Relaxed structures: P4/mbm Nb3Si2(110) on I4/mmm Bi2O2Te(103)

3 cells of Nb3Si2(110) on 3 of Bi2O2Te(103), with [001] along [3-3-1]; the film is strained by +4.3% and +0.0% in the plane and −1.3% along its normal. The learned potential PET-MAD placed the film on the substrate, for up to three pairs of terminations. DFT then relaxed up to 6 Å on each side of the interface, with the rest of the substrate held and the rest of the film rigid, and the same atoms of each slab alone.

The interface (48 Bi, 54 Nb, 48 O, 36 Si and 24 Te atoms), relaxed in r2SCAN+rVV10:
210
Lattice="-5.9695 -8.714 0 5.9695 -8.714 0 0 0 50.4" pbc="T T F"
O -2.002 -10.822 7.084
O 1.978 -10.822 7.084
O -0.012 -2.108 7.084
Bi -2 -13.008 7.601
Bi 1.98 -13.008 7.601
Bi -0.01 -4.294 7.601
Te -0.007 -15.702 7.705
Te -1.997 -6.988 7.705
Te 1.983 -6.988 7.705
Bi -4.012 -9.978 7.858
Bi -0.033 -9.978 7.858
Bi 3.947 -9.978 7.858
O -0.009 -12.143 8.387
O -1.999 -3.429 8.387
O 1.98 -3.429 8.387
O -1.994 -13.392 9.8
O 1.986 -13.392 9.8
O -0.004 -4.678 9.8
Bi -3.977 -6.981 10.245
Bi 0.002 -6.981 10.245
Bi 3.982 -6.981 10.245
Te -1.982 -9.761 10.486
Te 1.998 -9.761 10.486
Te 0.008 -1.047 10.486
Bi -0.003 -12.592 10.739
Bi -1.993 -3.879 10.739
Bi 1.987 -3.879 10.739
O 0.002 -14.762 11.248
O -1.988 -6.049 11.248
O 1.992 -6.049 11.248
O -3.98 -7.472 12.669
O 0 -7.472 12.669
O 3.98 -7.472 12.669
Bi -3.98 -9.73 13.276
Bi 0 -9.73 13.276
Bi 3.98 -9.73 13.276
Te -1.99 -12.511 13.393
Te 1.99 -12.511 13.393
Te 0 -3.796 13.393
Bi 0 -15.291 13.511
Bi -1.99 -6.577 13.511
Bi 1.99 -6.577 13.511
O -1.99 -8.835 14.118
O 1.99 -8.835 14.118
O 0 -0.121 14.118
O -3.98 -10.198 15.568
O 0 -10.198 15.568
O 3.98 -10.198 15.568
Bi 0 -12.457 16.176
Bi -1.99 -3.743 16.176
Bi 1.99 -3.743 16.176
Te -3.98 -6.523 16.293
Te 0 -6.523 16.293
Te 3.98 -6.523 16.293
Bi -1.99 -9.303 16.41
Bi 1.99 -9.303 16.41
Bi 0 -0.589 16.41
O -1.99 -11.561 17.017
O 1.99 -11.561 17.017
O 0 -2.847 17.017
O 0 -12.925 18.467
O -1.99 -4.21 18.467
O 1.99 -4.21 18.467
Bi 0 -15.183 19.075
Bi -1.99 -6.469 19.075
Bi 1.99 -6.469 19.075
Te -3.98 -9.249 19.192
Te 0 -9.249 19.192
Te 3.98 -9.249 19.192
Bi -1.99 -12.029 19.309
Bi 1.99 -12.029 19.309
Bi 0 -3.315 19.309
O -1.99 -14.288 19.917
O 1.99 -14.288 19.917
O 0 -5.574 19.917
O 0 -15.651 21.366
O -1.99 -6.937 21.366
O 1.99 -6.937 21.366
Bi -1.99 -9.195 21.974
Bi 1.99 -9.195 21.974
Bi 0 -0.481 21.974
Te 0 -11.975 22.091
Te -1.99 -3.261 22.091
Te 1.99 -3.261 22.091
Bi -3.98 -6.042 22.208
Bi 0 -6.042 22.208
Bi 3.98 -6.042 22.208
O -3.98 -8.3 22.816
O 0 -8.3 22.816
O 3.98 -8.3 22.816
O -0.047 -0.834 24.241
O -1.951 -9.629 24.33
O 2.084 -9.562 24.256
Bi 0.061 -3.129 24.862
Te 0.103 -14.63 24.977
Bi 2.026 -11.875 24.97
Bi 0.044 -8.773 25.02
Te 1.972 -5.975 25.029
Bi -4.01 -8.738 25.108
Bi 3.996 -8.713 25.061
Bi -2.004 -11.665 25.295
Te -1.974 -6.141 25.358
O -4.089 -10.899 25.522
O 0.169 -10.911 25.527
O 4.061 -10.85 25.745
O 2.134 -12.317 27.131
O -0.077 -3.742 27.05
O -1.927 -10.79 27.242
Bi 0.089 -5.807 27.484
Bi 1.055 -14.418 27.733
Bi -1.908 -2.909 27.99
Te -5.464 -8.639 28.067
Bi -0.041 -11.28 28.389
Bi -2.134 -14.124 28.473
O -1.867 -5.085 28.777
Bi -3.522 -11.229 28.994
Te 2.707 -8.867 28.954
Te -1.08 -8.368 29.324
O 1.154 -5.761 30.328
O 0.376 -13.806 30.401
Si -4.38 -8.366 30.426
Si -2.152 -5.303 30.405
Si -0.222 -2.551 30.466
Nb -1.344 -12.627 30.93
Nb 0.848 -9.824 30.892
Nb 2.837 -6.909 30.961
Nb -2.325 -9.78 31.404
Nb -0.201 -15.449 31.491
Nb 1.662 -12.703 31.501
Nb 3.789 -9.768 31.466
Nb -0.18 -6.832 31.491
Nb 1.613 -4.165 31.504
Nb -3.238 -6.87 32.273
Nb -1.294 -3.911 32.386
Nb 0.697 -1.06 32.392
Si -2.248 -14.103 32.718
Si -0.302 -11.183 32.679
Si 1.747 -8.349 32.692
Si 0.722 -16.267 33.871
Nb 0.106 -13.643 33.945
Si 2.689 -13.388 33.875
Nb 2.108 -10.772 33.936
Si 4.681 -10.461 33.907
Si -3.219 -9.062 33.856
Nb -0.634 -8.764 33.898
Nb 4.113 -7.843 33.93
Si -1.243 -6.16 33.864
Si 0.748 -3.256 33.898
Nb -2.654 -11.674 33.959
Nb 1.348 -5.87 33.956
Si -2.249 -14.125 35.099
Si -0.265 -11.207 35.079
Si 1.73 -8.321 35.083
Nb -5.23 -9.76 35.512
Nb -3.244 -6.862 35.474
Nb -1.26 -3.967 35.512
Nb -0.26 -15.575 36.237
Nb 1.729 -12.67 36.237
Nb -2.252 -9.767 36.237
Nb 3.719 -9.766 36.237
Nb -0.263 -6.862 36.237
Nb 1.727 -3.957 36.237
Nb -1.258 -12.671 36.978
Nb 0.732 -9.767 36.978
Nb 2.722 -6.862 36.978
Si -4.241 -8.316 37.389
Si -2.251 -5.411 37.389
Si -0.262 -2.506 37.389
Si -1.258 -14.877 38.582
Nb 1.34 -14.578 38.583
Si 0.732 -11.973 38.582
Nb 3.33 -11.673 38.583
Nb -3.856 -10.766 38.583
Si -1.258 -10.463 38.582
Si 2.722 -9.068 38.582
Nb 5.32 -8.768 38.583
Nb -1.866 -7.861 38.583
Si 0.732 -7.559 38.582
Nb 0.123 -4.957 38.583
Si 2.722 -4.654 38.582
Si -4.242 -8.314 39.781
Si -2.252 -5.41 39.781
Si -0.262 -2.505 39.781
Nb -1.258 -12.671 40.156
Nb 0.731 -9.767 40.156
Nb 2.721 -6.862 40.156
Nb -0.268 -15.575 40.923
Nb 1.722 -12.671 40.923
Nb -2.246 -9.768 40.926
Nb 3.711 -9.766 40.923
Nb -0.256 -6.863 40.926
Nb 1.733 -3.958 40.926
Nb -5.238 -9.765 41.697
Nb -3.248 -6.861 41.697
Nb -1.259 -3.956 41.697
Si -2.252 -14.126 42.197
Si -0.262 -11.221 42.197
Si 1.727 -8.317 42.197
Nb 0.198 -13.731 42.969
Nb -2.713 -11.614 42.97
Nb 2.188 -10.826 42.969
Nb -0.723 -8.709 42.97
Nb 4.178 -7.921 42.969
Nb 1.267 -5.804 42.97
Si -3.262 -9.047 43.346
Si -1.272 -6.143 43.346
Si 0.717 -3.238 43.346
Si 0.746 -16.296 43.351
Si 2.736 -13.391 43.351
Si 4.726 -10.486 43.351

The strained slab of P4/mbm Nb3Si2(110) alone (54 Nb and 36 Si atoms), relaxed in r2SCAN+rVV10:
90
Lattice="-5.9695 -8.714 0 5.9695 -8.714 0 0 0 25.92" pbc="T T F"
Si -4.099 -8.323 6.508
Si -2.109 -5.419 6.508
Si -0.121 -2.514 6.508
Nb -1.117 -12.678 7.045
Nb 0.873 -9.774 7.045
Nb 2.861 -6.869 7.045
Nb -0.134 -15.57 7.54
Nb 1.855 -12.666 7.54
Nb -2.094 -9.791 7.54
Nb 3.845 -9.761 7.54
Nb -0.104 -6.886 7.54
Nb 1.885 -3.981 7.54
Nb -5.098 -9.773 8.405
Nb -3.109 -6.868 8.405
Nb -1.119 -3.964 8.406
Si -2.11 -14.133 8.747
Si -0.12 -11.228 8.747
Si 1.87 -8.323 8.748
Si -3.08 -9.075 9.918
Si -5.122 -7.569 9.92
Si -1.091 -6.171 9.918
Si -3.132 -4.664 9.92
Si 0.899 -3.266 9.918
Si -1.142 -1.759 9.92
Nb 0.263 -13.676 9.978
Nb -2.496 -11.681 9.975
Nb 2.253 -10.772 9.978
Nb -0.506 -8.777 9.975
Nb 4.243 -7.867 9.978
Nb 1.483 -5.872 9.976
Si -2.112 -14.131 11.128
Si -0.122 -11.226 11.128
Si 1.867 -8.321 11.128
Nb -5.096 -9.775 11.562
Nb -3.106 -6.87 11.562
Nb -1.116 -3.965 11.562
Nb -0.121 -15.582 12.283
Nb 1.869 -12.677 12.283
Nb -2.113 -9.774 12.283
Nb 3.859 -9.773 12.283
Nb -0.123 -6.869 12.283
Nb 1.867 -3.964 12.283
Nb -1.118 -12.678 13.024
Nb 0.872 -9.774 13.024
Nb 2.862 -6.869 13.024
Si -4.102 -8.323 13.436
Si -2.112 -5.418 13.436
Si -0.122 -2.513 13.436
Si -1.118 -14.884 14.628
Nb 1.48 -14.585 14.63
Si 0.871 -11.98 14.628
Nb 3.47 -11.68 14.63
Nb -3.717 -10.773 14.63
Si -1.118 -10.47 14.629
Si 2.861 -9.075 14.628
Nb 5.46 -8.775 14.63
Nb -1.727 -7.868 14.63
Si 0.871 -7.566 14.629
Nb 0.263 -4.964 14.63
Si 2.861 -4.661 14.629
Si -4.102 -8.321 15.828
Si -2.112 -5.417 15.828
Si -0.123 -2.512 15.828
Nb -1.119 -12.678 16.203
Nb 0.871 -9.774 16.203
Nb 2.861 -6.869 16.203
Nb -0.129 -15.582 16.97
Nb 1.861 -12.678 16.97
Nb -2.107 -9.775 16.973
Nb 3.851 -9.773 16.97
Nb -0.117 -6.87 16.973
Nb 1.873 -3.965 16.973
Nb -5.099 -9.772 17.744
Nb -3.109 -6.868 17.744
Nb -1.119 -3.963 17.744
Si -2.113 -14.133 18.244
Si -0.123 -11.228 18.244
Si 1.867 -8.324 18.244
Nb 0.338 -13.738 19.015
Nb -2.573 -11.62 19.017
Nb 2.327 -10.833 19.015
Nb -0.583 -8.716 19.017
Nb 4.317 -7.928 19.015
Nb 1.406 -5.811 19.017
Si -3.123 -9.055 19.393
Si -5.084 -7.589 19.398
Si -1.133 -6.15 19.393
Si -3.094 -4.684 19.398
Si 0.857 -3.245 19.393
Si -1.104 -1.779 19.398

The interface (48 Bi, 54 Nb, 48 O, 36 Si and 24 Te atoms), relaxed in r2SCAN+rVV10:
210
Lattice="-5.9695 -8.714 0 5.9695 -8.714 0 0 0 50.4" pbc="T T F"
O -2.002 -10.822 6.96
O 1.978 -10.822 6.96
O -0.012 -2.108 6.96
Bi -2 -13.008 7.477
Bi 1.98 -13.008 7.477
Bi -0.01 -4.294 7.477
Te -0.007 -15.702 7.58
Te -1.997 -6.988 7.58
Te 1.983 -6.988 7.58
Bi -4.012 -9.978 7.734
Bi -0.033 -9.978 7.734
Bi 3.947 -9.978 7.734
O -0.009 -12.143 8.263
O -1.999 -3.429 8.263
O 1.98 -3.429 8.263
O -1.994 -13.392 9.676
O 1.986 -13.392 9.676
O -0.004 -4.678 9.676
Bi -3.977 -6.981 10.121
Bi 0.002 -6.981 10.121
Bi 3.982 -6.981 10.121
Te -1.982 -9.761 10.362
Te 1.998 -9.761 10.362
Te 0.008 -1.047 10.362
Bi -0.003 -12.592 10.615
Bi -1.993 -3.879 10.615
Bi 1.987 -3.879 10.615
O 0.002 -14.762 11.124
O -1.988 -6.049 11.124
O 1.992 -6.049 11.124
O -3.98 -7.472 12.544
O 0 -7.472 12.544
O 3.98 -7.472 12.544
Bi -3.98 -9.73 13.152
Bi 0 -9.73 13.152
Bi 3.98 -9.73 13.152
Te -1.99 -12.511 13.269
Te 1.99 -12.511 13.269
Te 0 -3.796 13.269
Bi 0 -15.291 13.386
Bi -1.99 -6.577 13.386
Bi 1.99 -6.577 13.386
O -1.99 -8.835 13.994
O 1.99 -8.835 13.994
O 0 -0.121 13.994
O -3.98 -10.198 15.443
O 0 -10.198 15.443
O 3.98 -10.198 15.443
Bi 0 -12.457 16.051
Bi -1.99 -3.743 16.051
Bi 1.99 -3.743 16.051
Te -3.98 -6.523 16.168
Te 0 -6.523 16.168
Te 3.98 -6.523 16.168
Bi -1.99 -9.303 16.285
Bi 1.99 -9.303 16.285
Bi 0 -0.589 16.285
O -1.99 -11.561 16.893
O 1.99 -11.561 16.893
O 0 -2.847 16.893
O 0 -12.925 18.343
O -1.99 -4.21 18.343
O 1.99 -4.21 18.343
Bi 0 -15.183 18.95
Bi -1.99 -6.469 18.95
Bi 1.99 -6.469 18.95
Te -3.98 -9.249 19.067
Te 0 -9.249 19.067
Te 3.98 -9.249 19.067
Bi -1.99 -12.029 19.184
Bi 1.99 -12.029 19.184
Bi 0 -3.315 19.184
O -1.99 -14.288 19.792
O 1.99 -14.288 19.792
O 0 -5.574 19.792
O 0 -15.651 21.242
O -1.99 -6.937 21.242
O 1.99 -6.937 21.242
Bi -1.99 -9.195 21.849
Bi 1.99 -9.195 21.849
Bi 0 -0.481 21.849
Te 0 -11.975 21.967
Te -1.99 -3.261 21.967
Te 1.99 -3.261 21.967
Bi -3.98 -6.042 22.084
Bi 0 -6.042 22.084
Bi 3.98 -6.042 22.084
O -3.98 -8.3 22.691
O 0 -8.3 22.691
O 3.98 -8.3 22.691
O -2.009 -9.565 24.125
O 0.047 -0.865 24.142
O 1.972 -9.588 24.151
Bi -0.112 -3.16 24.731
Bi -1.954 -11.835 24.784
Te 2.041 -6.024 24.81
Bi 0.027 -8.772 24.896
Bi -3.981 -8.717 24.919
Bi 2.004 -11.949 24.977
Bi 3.926 -8.787 24.952
Te -1.993 -5.91 24.963
Te -0.021 -14.703 25.123
O 3.994 -10.954 25.445
O -0.048 -10.898 25.451
O -3.944 -10.869 25.562
O 0.207 -3.752 26.867
O -2.181 -12.385 27.075
O 1.812 -12.245 27.099
Bi 0.036 -5.87 27.387
Bi -1.9 -14.505 27.499
Bi -4.022 -11.456 27.79
Te 2.401 -8.581 27.995
Bi 0.365 -10.948 28.217
Te -2.075 -8.508 28.234
Bi 2.083 -13.982 28.558
O -0.199 -14.159 28.785
O 1.653 -4.876 28.8
O -1.439 -5.329 28.884
Bi 4.138 -11.338 29.019
Te -5.74 -8.565 29.177
Si 1.307 -4.802 30.473
Si -0.804 -7.907 30.649
Si -0.827 -12.076 30.709
Si -2.763 -10.746 30.689
Si 1.14 -9.288 30.686
Nb -0.242 -14.771 30.784
Nb 3.741 -8.918 30.815
Si 3.194 -6.345 30.759
Nb 1.767 -11.84 30.89
Nb -3.43 -8.161 30.859
Nb -1.313 -5.141 30.887
Nb 0.617 -2.223 30.936
Si -3.779 -5.645 31.766
Si -1.797 -2.685 31.863
Si -5.811 -8.495 31.964
Nb 1.139 -7.022 32.205
Nb -2.784 -12.891 32.322
Nb -0.817 -9.97 32.39
Nb 0.196 -12.917 33.022
Nb -3.787 -9.976 33.045
Nb 2.183 -9.955 33.04
Nb -1.818 -7.071 33.007
Nb 0.213 -4.13 33.043
Nb 4.165 -7.082 33.057
Nb -4.779 -7.038 33.804
Nb -2.797 -4.172 33.769
Nb -0.819 -1.259 33.809
Si -1.8 -11.446 34.206
Si 0.205 -8.488 34.18
Si 2.17 -5.632 34.169
Nb -1.414 -13.875 35.385
Si 1.184 -13.572 35.383
Nb 0.576 -10.97 35.385
Si 3.174 -10.667 35.383
Si -4.785 -9.272 35.383
Nb -2.187 -8.972 35.384
Nb 2.566 -8.065 35.385
Si 5.164 -7.763 35.383
Si -2.796 -6.367 35.383
Nb -0.197 -6.068 35.384
Si -0.806 -3.463 35.383
Nb 1.793 -3.163 35.384
Si -1.799 -11.424 36.578
Si 0.191 -8.519 36.578
Si 2.18 -5.614 36.578
Nb -4.786 -7.067 36.989
Nb -2.796 -4.162 36.989
Nb -0.806 -1.258 36.989
Nb 0.192 -12.874 37.729
Nb -3.79 -9.971 37.729
Nb 2.182 -9.97 37.729
Nb -1.8 -7.066 37.729
Nb 4.172 -7.065 37.729
Nb 0.19 -4.162 37.729
Nb -2.794 -12.876 38.452
Nb -0.804 -9.972 38.452
Nb 1.186 -7.067 38.452
Si -5.78 -8.52 38.865
Si -3.79 -5.615 38.865
Si -1.801 -2.711 38.865
Nb -0.191 -14.788 40.038
Nb 1.799 -11.883 40.038
Nb 3.789 -8.978 40.038
Nb -3.409 -8.06 40.035
Nb -1.419 -5.155 40.035
Nb 0.57 -2.25 40.035
Si -0.78 -12.176 40.08
Si -2.821 -10.668 40.075
Si 1.209 -9.272 40.08
Si -0.831 -7.763 40.075
Si 3.199 -6.367 40.08
Si 1.159 -4.859 40.075
Si -5.776 -8.523 41.214
Si -3.787 -5.619 41.214
Si -1.797 -2.714 41.214
Nb -2.803 -12.868 41.592
Nb -0.813 -9.964 41.592
Nb 1.177 -7.059 41.592
Nb 0.225 -12.932 42.423
Nb 2.214 -10.027 42.423
Nb -3.817 -9.933 42.425
Nb 4.204 -7.123 42.423
Nb -1.827 -7.028 42.425
Nb 0.163 -4.123 42.425
Nb -4.786 -7.069 42.944
Nb -2.796 -4.164 42.944
Nb -0.806 -1.26 42.944
Si -1.787 -11.431 43.488
Si 0.203 -8.526 43.488
Si 2.193 -5.621 43.488

The strained slab of P4/mbm Nb3Si2(110) alone (54 Nb and 36 Si atoms), relaxed in r2SCAN+rVV10:
90
Lattice="-5.9695 -8.714 0 5.9695 -8.714 0 0 0 25.92" pbc="T T F"
Si -0.827 -12.13 6.505
Si -2.737 -10.719 6.505
Si 1.162 -9.225 6.505
Si -0.748 -7.814 6.505
Si 3.152 -6.32 6.505
Si 1.242 -4.91 6.505
Nb -0.288 -14.689 6.917
Nb 1.702 -11.785 6.917
Nb 3.692 -8.88 6.917
Nb -3.277 -8.159 6.918
Nb -1.287 -5.255 6.918
Nb 0.703 -2.35 6.918
Si -5.762 -8.52 7.636
Si -3.772 -5.615 7.636
Si -1.782 -2.71 7.636
Nb -2.777 -12.877 8.231
Nb -0.788 -9.972 8.231
Nb 1.202 -7.067 8.231
Nb 0.212 -12.874 8.931
Nb -3.777 -9.974 8.932
Nb 2.202 -9.97 8.931
Nb -1.787 -7.07 8.932
Nb 4.192 -7.065 8.931
Nb 0.203 -4.165 8.932
Nb -4.767 -7.067 9.695
Nb -2.777 -4.162 9.695
Nb -0.788 -1.258 9.695
Si -1.782 -11.424 10.09
Si 0.207 -8.52 10.09
Si 2.197 -5.615 10.09
Nb -1.396 -13.876 11.293
Si 1.202 -13.573 11.292
Nb 0.594 -10.971 11.293
Si 3.192 -10.669 11.292
Si -4.768 -9.273 11.291
Nb -2.169 -8.974 11.292
Nb 2.584 -8.067 11.293
Si 5.182 -7.764 11.292
Si -2.778 -6.369 11.291
Nb -0.179 -6.069 11.292
Si -0.788 -3.464 11.291
Nb 1.811 -3.164 11.292
Si -1.781 -11.425 12.486
Si 0.208 -8.52 12.486
Si 2.198 -5.615 12.486
Nb -4.768 -7.068 12.898
Nb -2.778 -4.164 12.898
Nb -0.788 -1.259 12.898
Nb 0.21 -12.876 13.638
Nb -3.772 -9.972 13.637
Nb 2.2 -9.971 13.638
Nb -1.782 -7.067 13.637
Nb 4.19 -7.066 13.638
Nb 0.208 -4.163 13.637
Nb -2.776 -12.878 14.36
Nb -0.786 -9.973 14.36
Nb 1.203 -7.068 14.36
Si -5.762 -8.521 14.773
Si -3.773 -5.617 14.773
Si -1.783 -2.712 14.773
Nb -0.173 -14.789 15.946
Nb 1.817 -11.884 15.946
Nb 3.807 -8.979 15.946
Nb -3.391 -8.061 15.943
Nb -1.401 -5.156 15.943
Nb 0.588 -2.252 15.943
Si -0.763 -12.177 15.988
Si -2.803 -10.669 15.983
Si 1.227 -9.273 15.988
Si -0.813 -7.764 15.983
Si 3.217 -6.368 15.988
Si 1.177 -4.86 15.983
Si -5.759 -8.525 17.122
Si -3.769 -5.62 17.122
Si -1.779 -2.715 17.122
Nb -2.785 -12.87 17.5
Nb -0.795 -9.965 17.5
Nb 1.195 -7.06 17.5
Nb 0.242 -12.933 18.332
Nb 2.232 -10.028 18.332
Nb -3.799 -9.934 18.334
Nb 4.222 -7.124 18.332
Nb -1.809 -7.029 18.334
Nb 0.181 -4.125 18.334
Nb -4.768 -7.07 18.852
Nb -2.778 -4.166 18.852
Nb -0.788 -1.261 18.852
Si -1.769 -11.432 19.396
Si 0.221 -8.527 19.396
Si 2.211 -5.622 19.396

The interface (48 Bi, 54 Nb, 48 O, 36 Si and 24 Te atoms), relaxed in r2SCAN+rVV10:
210
Lattice="-5.9695 -8.714 0 5.9695 -8.714 0 0 0 50.4" pbc="T T F"
O -2.002 -10.822 6.646
O 1.978 -10.822 6.646
O -0.012 -2.108 6.646
Bi -2 -13.008 7.163
Bi 1.98 -13.008 7.163
Bi -0.01 -4.294 7.163
Te -0.007 -15.702 7.266
Te -1.997 -6.988 7.266
Te 1.983 -6.988 7.266
Bi -4.012 -9.978 7.42
Bi -0.033 -9.978 7.42
Bi 3.947 -9.978 7.42
O -0.009 -12.143 7.949
O -1.999 -3.429 7.949
O 1.98 -3.429 7.949
O -1.994 -13.392 9.362
O 1.986 -13.392 9.362
O -0.004 -4.678 9.362
Bi -3.977 -6.981 9.807
Bi 0.002 -6.981 9.807
Bi 3.982 -6.981 9.807
Te -1.982 -9.761 10.048
Te 1.998 -9.761 10.048
Te 0.008 -1.047 10.048
Bi -0.003 -12.592 10.301
Bi -1.993 -3.879 10.301
Bi 1.987 -3.879 10.301
O 0.002 -14.762 10.81
O -1.988 -6.049 10.81
O 1.992 -6.049 10.81
O -3.98 -7.472 12.23
O 0 -7.472 12.23
O 3.98 -7.472 12.23
Bi -3.98 -9.73 12.838
Bi 0 -9.73 12.838
Bi 3.98 -9.73 12.838
Te -1.99 -12.511 12.955
Te 1.99 -12.511 12.955
Te 0 -3.796 12.955
Bi 0 -15.291 13.072
Bi -1.99 -6.577 13.072
Bi 1.99 -6.577 13.072
O -1.99 -8.835 13.68
O 1.99 -8.835 13.68
O 0 -0.121 13.68
O -3.98 -10.198 15.129
O 0 -10.198 15.129
O 3.98 -10.198 15.129
Bi 0 -12.457 15.737
Bi -1.99 -3.743 15.737
Bi 1.99 -3.743 15.737
Te -3.98 -6.523 15.854
Te 0 -6.523 15.854
Te 3.98 -6.523 15.854
Bi -1.99 -9.303 15.971
Bi 1.99 -9.303 15.971
Bi 0 -0.589 15.971
O -1.99 -11.561 16.579
O 1.99 -11.561 16.579
O 0 -2.847 16.579
O 0 -12.925 18.028
O -1.99 -4.21 18.028
O 1.99 -4.21 18.028
Bi 0 -15.183 18.636
Bi -1.99 -6.469 18.636
Bi 1.99 -6.469 18.636
Te -3.98 -9.249 18.753
Te 0 -9.249 18.753
Te 3.98 -9.249 18.753
Bi -1.99 -12.029 18.87
Bi 1.99 -12.029 18.87
Bi 0 -3.315 18.87
O -1.99 -14.288 19.478
O 1.99 -14.288 19.478
O 0 -5.574 19.478
O 0 -15.651 20.928
O -1.99 -6.937 20.928
O 1.99 -6.937 20.928
Bi -1.99 -9.195 21.535
Bi 1.99 -9.195 21.535
Bi 0 -0.481 21.535
Te 0 -11.975 21.652
Te -1.99 -3.261 21.652
Te 1.99 -3.261 21.652
Bi -3.98 -6.042 21.769
Bi 0 -6.042 21.769
Bi 3.98 -6.042 21.769
O -3.98 -8.3 22.377
O 0 -8.3 22.377
O 3.98 -8.3 22.377
O 1.954 -9.603 23.815
O 0.03 -0.889 23.804
O -2.015 -9.63 23.868
Bi 0.009 -3.139 24.338
Bi 1.912 -11.891 24.395
Te -0.021 -14.681 24.513
Bi -0.003 -8.804 24.579
Bi -3.982 -8.726 24.6
Bi 4.015 -8.656 24.643
Te -1.936 -6.046 24.674
Bi -1.95 -11.925 24.755
Te 1.974 -6.027 24.792
O 3.99 -10.956 25.085
O 0.019 -10.964 25.19
O -4.055 -10.928 25.357
O 2.138 -12.399 26.567
O -0.06 -3.678 26.707
O -2.174 -12.158 26.935
Bi 1.912 -14.47 27.254
Te 5.803 -8.652 27.347
Bi 0.107 -5.79 27.322
Bi 3.991 -11.321 27.378
Bi 1.845 -2.694 27.65
Bi -2.053 -14.307 27.973
O 0.113 -13.435 28.192
Bi 0.393 -11.169 28.258
O -1.935 -5.02 28.266
O 1.783 -4.821 28.333
Te 2.196 -8.489 28.453
Te -2.425 -9.001 29.586
Si -4.647 -7.568 29.913
Si -2.486 -4.844 29.88
Si -0.55 -1.962 30.023
Nb 0.858 -13.789 30.149
Nb 4.727 -8.109 30.067
Nb 2.772 -10.885 30.2
Si -1.736 -14.247 30.932
Si 0.268 -11.27 31.028
Si 2.253 -8.35 31.097
Nb -4.602 -9.804 31.579
Nb -2.632 -6.878 31.62
Nb -0.667 -4.008 31.633
Nb 2.333 -4.028 32.139
Nb 0.31 -15.66 32.24
Nb -1.668 -9.8 32.184
Nb 0.321 -6.88 32.18
Nb 2.349 -12.682 32.278
Nb 4.31 -9.822 32.272
Nb -0.754 -12.709 32.943
Nb 1.217 -9.771 32.97
Nb 3.222 -6.858 32.97
Si -3.661 -8.353 33.4
Si -1.664 -5.45 33.413
Si 0.349 -2.551 33.388
Si -0.711 -14.895 34.557
Nb 1.896 -14.612 34.593
Si -2.718 -13.399 34.554
Si 1.272 -11.982 34.566
Nb 3.878 -11.697 34.614
Nb -3.318 -10.78 34.603
Si -0.736 -10.508 34.563
Si 3.27 -9.073 34.563
Nb 5.877 -8.804 34.585
Nb -1.322 -7.878 34.599
Si 1.258 -7.591 34.567
Nb 0.673 -4.973 34.591
Si -3.695 -8.34 35.766
Si -1.705 -5.436 35.766
Si 0.285 -2.531 35.766
Nb -0.711 -12.698 36.178
Nb 1.278 -9.793 36.178
Nb 3.268 -6.888 36.178
Nb 0.284 -15.601 36.917
Nb 2.274 -12.697 36.917
Nb -1.703 -9.791 36.918
Nb 4.264 -9.792 36.917
Nb 0.287 -6.886 36.918
Nb 2.276 -3.982 36.918
Nb -4.69 -9.792 37.659
Nb -2.701 -6.887 37.659
Nb -0.711 -3.982 37.659
Si -1.704 -14.15 38.07
Si 0.285 -11.245 38.07
Si 2.275 -8.341 38.07
Nb 0.662 -13.696 39.206
Nb -2.109 -11.686 39.235
Nb 2.652 -10.791 39.206
Nb -0.119 -8.782 39.235
Nb 4.642 -7.886 39.206
Si -4.679 -7.615 39.243
Nb 1.87 -5.877 39.235
Si -2.689 -4.711 39.243
Si -0.699 -1.806 39.243
Si -2.689 -9.08 39.276
Si -0.699 -6.176 39.276
Si 1.291 -3.271 39.276
Si -1.752 -14.132 40.429
Si 0.238 -11.227 40.429
Si 2.228 -8.322 40.429
Nb -4.665 -9.797 40.852
Nb -2.675 -6.892 40.852
Nb -0.685 -3.987 40.852
Nb 0.261 -15.585 41.516
Nb 2.251 -12.68 41.516
Nb 4.241 -9.776 41.516
Nb -1.741 -9.795 41.633
Nb 0.249 -6.89 41.633
Nb 2.239 -3.986 41.633
Nb -0.741 -12.704 42.24
Nb 1.249 -9.799 42.24
Nb 3.239 -6.894 42.24
Si -3.705 -8.288 42.843
Si -1.716 -5.383 42.843
Si 0.274 -2.478 42.843
Nb 1.728 -14.46 43.591
Nb 3.717 -11.555 43.591
Nb 5.707 -8.65 43.591
Si -0.832 -14.805 43.824
Si 1.157 -11.9 43.824
Si 3.147 -8.995 43.824
